Relaxed surfaces of SrKMnTaO6 (F-43m)

Miller indices refer to the conventional cell with roughly a = 7.8 Å. A slab's termination, or an adsorbate's site, needn't be the most stable one. Unless it was free, the lattice is the bulk crystal's, which may come from another functional.

A (211) slab (8 K, 8 Mn, 48 O, 8 Sr and 8 Ta atoms), relaxed in r2SCAN+rVV10 with the first 24 atoms held:
80
Lattice="5.4808 0 0 0 13.425 0 0 0 28.2493" pbc="T T F"
O 1.342 3.379 12.526
O 4.138 3.379 12.526
O 1.398 10.046 12.558
O 4.083 10.046 12.558
Ta 2.74 2.238 13.334
O 0 5.571 13.302
K 2.74 5.594 13.334
Mn 2.74 8.95 13.334
Sr 2.74 12.306 13.334
O 0 12.329 13.366
O 1.342 1.096 14.141
O 4.138 1.096 14.141
O 1.398 7.854 14.109
O 4.083 7.854 14.109
Mn 0 0 14.916
Sr 0 3.356 14.916
O 2.74 3.379 14.948
Ta 0 6.713 14.916
O 2.74 10.046 14.884
K 0 10.069 14.916
O 1.398 5.571 15.723
O 4.083 5.571 15.723
O 1.342 12.329 15.691
O 4.138 12.329 15.691
O 5.48 2.922 7.193
O 0 9.929 7.531
K 0 5.498 7.947
Sr 5.48 12.132 8.616
O 2.741 5.288 8.748
O 2.741 12.221 8.695
Ta 0 2.139 8.785
Mn 0 8.835 8.764
O 1.447 1.046 9.196
O 4.032 1.048 9.196
O 1.33 7.74 9.261
O 4.151 7.74 9.261
Ta 2.741 6.587 10.042
O 0 3.471 10.103
K 2.74 10.006 10.073
O 0 10.065 10.119
Mn 2.74 13.287 10.055
Sr 2.74 3.379 10.337
O 1.38 12.326 10.936
O 4.102 12.326 10.936
O 1.33 5.592 11.048
O 4.151 5.592 11.048
O 2.74 1.156 11.712
K 0 1.096 11.792
Mn 0 4.539 11.786
Sr 0 7.785 11.781
O 2.74 7.89 11.774
Ta 0 11.187 11.798
Mn 2.741 4.46 16.432
Sr 2.74 7.898 16.361
O 0.001 1.087 16.475
K 2.741 1.127 16.487
O 0 7.785 16.527
Ta 2.74 11.16 16.499
O 1.419 3.405 17.252
O 4.062 3.404 17.251
O 1.359 10.02 17.268
O 4.121 10.02 17.27
Sr 0 12.316 18.024
O 2.741 5.605 18.063
K 0 5.662 18.083
Ta 0 2.365 18.153
Mn 0 9.107 18.207
O 2.739 12.25 18.177
O 1.39 1.195 18.99
O 4.096 1.189 18.989
O 1.299 7.943 19.06
O 4.185 7.942 19.062
Ta 2.741 6.855 19.446
O 0 10.295 19.448
Mn 2.741 0.122 19.5
O 5.478 3.513 19.602
Sr 2.741 3.511 19.702
K 2.741 10.209 20.048
O 2.738 12.642 20.841
O 2.739 5.717 20.854

A (100) slab (4 K, 4 Mn, 24 O, 4 Sr and 4 Ta atoms, net moment 0.5 μB), relaxed in r2SCAN+rVV10 with the first 20 atoms held:
40
Lattice="5.4808 0 0 0 5.4808 0 0 0 29.1634" pbc="T T F"
O 0 0 11.655
Sr 2.74 0 11.695
K 0 2.74 11.695
O 2.74 2.74 11.734
Ta 0 0 13.632
O 1.398 1.398 13.632
O 4.083 1.398 13.632
Mn 2.74 2.74 13.632
O 1.398 4.083 13.632
O 4.083 4.083 13.632
O 2.74 2.74 15.531
O 0 0 15.609
K 2.74 0 15.57
Sr 0 2.74 15.57
Mn 0 0 17.508
O 1.342 1.342 17.508
O 4.138 1.342 17.508
Ta 2.74 2.74 17.508
O 1.342 4.138 17.508
O 4.138 4.138 17.508
K 2.74 0 7.675
O 2.74 2.74 7.769
O 0 0 7.873
Sr 0 2.74 7.993
Mn 0 0 9.665
O 1.339 1.345 9.732
O 4.142 1.345 9.732
Ta 2.74 2.74 9.68
O 1.339 4.136 9.732
O 4.142 4.136 9.732
O 0 0 19.468
Sr 2.74 0 19.525
K 0 2.74 19.516
O 2.74 2.74 19.512
Ta 0 0 21.326
Mn 2.74 2.74 21.347
O 1.409 1.369 21.473
O 4.071 1.369 21.473
O 1.409 4.112 21.473
O 4.071 4.112 21.473

A (310) slab (10 K, 10 Mn, 60 O, 10 Sr and 10 Ta atoms), relaxed in r2SCAN+rVV10:
100
Lattice="7.751 0 0 0 12.2553 0 0 0 27.8897" pbc="T T F"
O 4.855 9.004 7.636
O 0.144 2.121 7.836
O 7.356 8.509 7.83
O 1.987 9.92 8.01
K 5.851 3.753 8.192
Mn 0.247 9.852 8.493
Sr 1.811 3.773 8.592
Ta 3.759 10.043 8.576
O 7.725 11.613 8.928
O 4.144 11.847 8.86
O 3.904 5.522 8.984
O 7.748 5.438 9.072
Ta 7.744 1.255 9.428
K 1.885 7.286 9.421
Sr 5.89 7.258 9.431
O 2.072 1.173 9.566
O 5.798 1.392 9.66
Mn 3.916 1.227 9.785
O 3.827 3.036 10.041
O 0.068 9.263 10.246
O 0.09 3.088 10.341
O 3.805 9.258 10.261
Mn 0.01 4.908 10.778
O 5.869 4.858 10.844
Ta 3.912 4.964 10.801
O 1.923 4.947 10.863
K 5.888 11.095 10.899
Sr 1.84 11.161 11.07
O 3.912 0.619 11.434
O 7.736 6.739 11.425
O 0.037 0.577 11.536
O 3.906 6.813 11.472
K 1.964 2.45 12.077
Sr 5.908 2.461 12.054
Ta 0.001 8.553 12.102
O 1.989 8.562 12.108
Mn 3.88 8.594 12.133
O 5.78 8.618 12.074
O 3.899 4.234 12.706
O 0.036 4.344 12.712
O 3.875 10.392 12.67
O 0.021 10.438 12.778
Mn 0.023 0.019 13.34
O 1.933 0.011 13.343
O 5.874 0 13.332
Sr 1.994 6.095 13.281
K 5.814 6.118 13.296
Ta 3.918 12.244 13.42
O 0.022 1.82 13.932
O 3.895 8.012 13.9
O 3.898 1.857 13.96
O 0.012 7.922 13.993
Ta 0.042 3.689 14.472
O 5.809 3.667 14.548
O 1.998 3.677 14.56
Mn 3.899 3.658 14.552
K 1.938 9.815 14.596
Sr 5.869 9.837 14.611
O 3.898 5.495 15.114
O 7.75 5.54 15.221
O 3.91 11.588 15.18
O 0.025 11.699 15.185
Sr 2.032 1.215 15.837
K 5.84 1.227 15.815
Mn 0.005 7.339 15.758
O 1.905 7.315 15.81
Ta 3.876 7.38 15.789
O 5.864 7.367 15.792
O 3.914 3.1 16.355
O 0.032 9.12 16.42
O 0.035 3.059 16.459
O 3.86 9.193 16.467
Sr 5.715 4.772 16.823
K 2.012 4.837 16.99
O 5.799 10.984 17.027
O 1.993 11.075 17.05
Ta 0.037 10.969 17.09
Mn 3.885 11.024 17.114
O 3.966 0.589 17.551
O 3.932 6.672 17.648
O 7.695 6.676 17.631
O 7.701 0.642 17.85
Mn 0.041 2.45 18.108
O 1.922 2.282 18.23
O 5.947 2.507 18.327
Ta 3.869 2.422 18.464
K 5.761 8.644 18.471
Sr 2.013 8.674 18.461
O 3.874 10.494 18.82
O 0.027 10.41 18.907
O 0.273 4.083 19.036
O 3.844 4.318 18.963
Ta 7.636 5.887 19.315
Sr 5.686 12.159 19.299
Mn 4.114 6.08 19.396
K 1.975 12.179 19.699
O 5.857 6.01 19.86
O 4.02 1.556 20.057
O 3.47 7.419 20.066
O 0.966 6.93 20.268

A (310) slab (10 K, 10 Mn, 60 O, 10 Sr and 10 Ta atoms), relaxed in r2SCAN+rVV10 with the first 46 atoms held:
100
Lattice="7.751 0 0 0 12.2553 0 0 0 29.0904" pbc="T T F"
Sr 1.938 1.226 12.082
K 5.813 1.226 12.082
Mn 0 7.353 12.082
O 1.899 7.353 12.082
Ta 3.875 7.353 12.082
O 5.852 7.353 12.082
O 0 3.051 12.732
O 3.875 3.076 12.657
O 0 9.154 12.682
O 3.875 9.229 12.707
K 1.938 4.902 13.307
Sr 5.813 4.902 13.307
Ta 0 11.03 13.307
O 1.977 11.03 13.307
Mn 3.875 11.03 13.307
O 5.774 11.03 13.307
O 0 0.65 13.932
O 3.875 0.576 13.908
O 0 6.753 13.883
O 3.875 6.728 13.957
Mn 0 2.451 14.533
O 1.899 2.451 14.533
Ta 3.875 2.451 14.533
O 5.852 2.451 14.533
Sr 1.938 8.579 14.533
K 5.813 8.579 14.533
O 0 4.252 15.133
O 3.875 10.429 15.108
O 3.875 4.327 15.158
O 0 10.405 15.183
K 1.938 0 15.758
Sr 5.813 0 15.758
Ta 0 6.128 15.758
O 1.977 6.128 15.758
Mn 3.875 6.128 15.758
O 5.774 6.128 15.758
O 0 1.851 16.334
O 3.875 1.826 16.408
O 3.875 7.929 16.359
O 0 8.003 16.384
Sr 1.938 3.677 16.984
K 5.813 3.677 16.984
Mn 0 9.804 16.984
O 1.899 9.804 16.984
Ta 3.875 9.804 16.984
O 5.852 9.804 16.984
O 0.186 7.113 7.578
O 2.156 8.573 8.292
O 5.723 8.68 8.314
Ta 7.632 8.655 8.449
Mn 3.822 8.887 8.598
O 0.051 10.604 8.841
O 3.923 10.585 8.848
O 0.093 4.38 9.069
K 5.812 5.962 9.188
O 5.859 0.03 9.561
O 1.943 0.097 9.604
Sr 1.672 6.11 9.574
Ta 3.911 0.111 9.736
Mn 0.035 12.243 9.692
O 3.93 8.05 10.148
O 0.035 1.748 10.237
O 3.873 1.945 10.217
O 7.732 8.049 10.217
Ta 7.678 3.616 10.713
O 2.048 3.725 10.783
O 5.725 3.749 10.838
K 1.924 9.848 10.827
Sr 5.837 9.837 10.915
Mn 3.844 3.654 10.987
O 3.857 5.531 11.255
O 0 5.616 11.45
O 7.748 11.602 11.357
O 3.896 11.654 11.434
O 3.863 5.523 17.526
O 0 11.609 17.532
O 3.859 11.705 17.528
O 0.025 5.551 17.681
O 1.947 1.231 18.217
O 5.776 1.212 18.201
Ta 7.736 1.098 18.257
Mn 3.849 1.21 18.261
Sr 5.651 7.46 18.319
K 1.959 7.451 18.439
O 0.001 9.276 18.707
O 3.877 3.026 18.761
O 3.849 9.325 18.812
O 7.736 3.045 19.018
Mn 7.736 4.752 19.233
Sr 1.991 11.017 19.269
O 1.791 4.913 19.601
O 6.05 4.949 19.633
K 5.8 10.922 19.592
Ta 3.788 4.931 19.681
O 3.85 0.593 19.969
O 4.051 6.685 20.05
O 7.732 0.569 20.075
Sr 5.58 2.304 20.47
K 1.987 2.303 20.817
O 4.008 4.006 21.257

A (110) slab (4 K, 4 Mn, 24 O, 4 Sr and 4 Ta atoms), relaxed in r2SCAN+rVV10:
40
Lattice="5.4808 0 0 0 7.751 0 0 0 26.5769" pbc="T T F"
O 3.924 4.025 8.029
O 1.36 7.636 8.001
K 2.722 1.872 8.792
O 0.026 1.92 9.123
O 0.058 5.82 9.186
Sr 2.689 5.858 9.152
Mn 0.22 7.736 9.228
Ta 5.247 3.847 9.264
O 3.979 7.743 10.346
O 1.542 3.878 10.414
O 1.223 0.048 10.69
O 4.196 3.826 10.776
Ta 2.831 0.019 11.899
O 2.727 1.982 11.922
Mn 2.653 3.874 11.908
K 0.016 5.82 11.929
O 2.731 5.784 11.901
Sr 0.049 1.933 11.954
O 1.279 3.861 13.146
O 4.265 0.033 13.186
O 3.956 3.908 13.391
O 1.46 7.737 13.431
K 2.723 1.945 14.648
Sr 2.691 5.809 14.623
O 0.009 1.909 14.677
Ta 5.39 3.895 14.678
O 0.013 5.858 14.654
Mn 0.087 7.75 14.669
O 4.024 7.701 15.801
O 1.517 3.923 15.887
O 1.198 0.002 16.163
O 4.241 3.869 16.231
Mn 2.52 3.86 17.349
Ta 2.973 7.722 17.313
O 2.682 1.945 17.391
Sr 0.051 1.983 17.425
O 2.714 5.796 17.455
K 0.018 5.747 17.786
O 4.297 0.15 18.547
O 1.38 3.76 18.577
